Relaxed point defects in B4AsP3 (P-43m)

Each is one defect in a periodic cell, named by the atoms that it adds and removes. Nearby atoms may have rearranged, and its site needn't be the most stable one. Unless it was free, the lattice is the bulk crystal's, which may come from another functional.

One interstitial H atom (As4B16HP12, net moment 1 μB), relaxed in r2SCAN+rVV10 with the lattice free:
33
Lattice="-4.6118 -4.5718 -4.6118 -4.564 -4.6292 4.6214 -4.6214 4.6293 4.564" pbc="T T T"
P -4.644 -2.31 -2.336
B -5.829 -3.435 -1.207
B -3.465 -1.259 -1.15
P -6.96 -2.246 -0.097
As -4.645 -0.002 -0.053
As -4.631 -4.631 -0.009
B -8.264 -3.201 0.935
B -5.823 -1.191 1.136
B -3.451 1.146 1.141
B -8.068 1.19 1.131
B -1.233 -1.192 1.174
H -7.545 -3.922 1.654
P -9.296 -2.246 2.239
P -6.953 -0.006 2.246
P -4.621 2.261 2.242
P -4.627 -2.342 2.277
P -2.343 -0.027 2.275
P -6.654 -4.921 2.546
B -10.407 -3.435 3.37
B -8.064 -1.191 3.376
B -3.442 -1.217 3.411
B -5.84 1.152 3.36
B -5.745 -3.471 3.455
As -4.665 -0.025 4.534
P -11.535 -2.31 4.555
P -6.922 -2.342 4.572
P -6.957 2.261 4.579
As -4.628 4.599 4.571
B -10.349 -1.259 5.735
B -8.059 1.146 5.748
B -5.788 -1.217 5.757
P -6.924 -0.027 6.856
B -8.025 -1.192 7.966
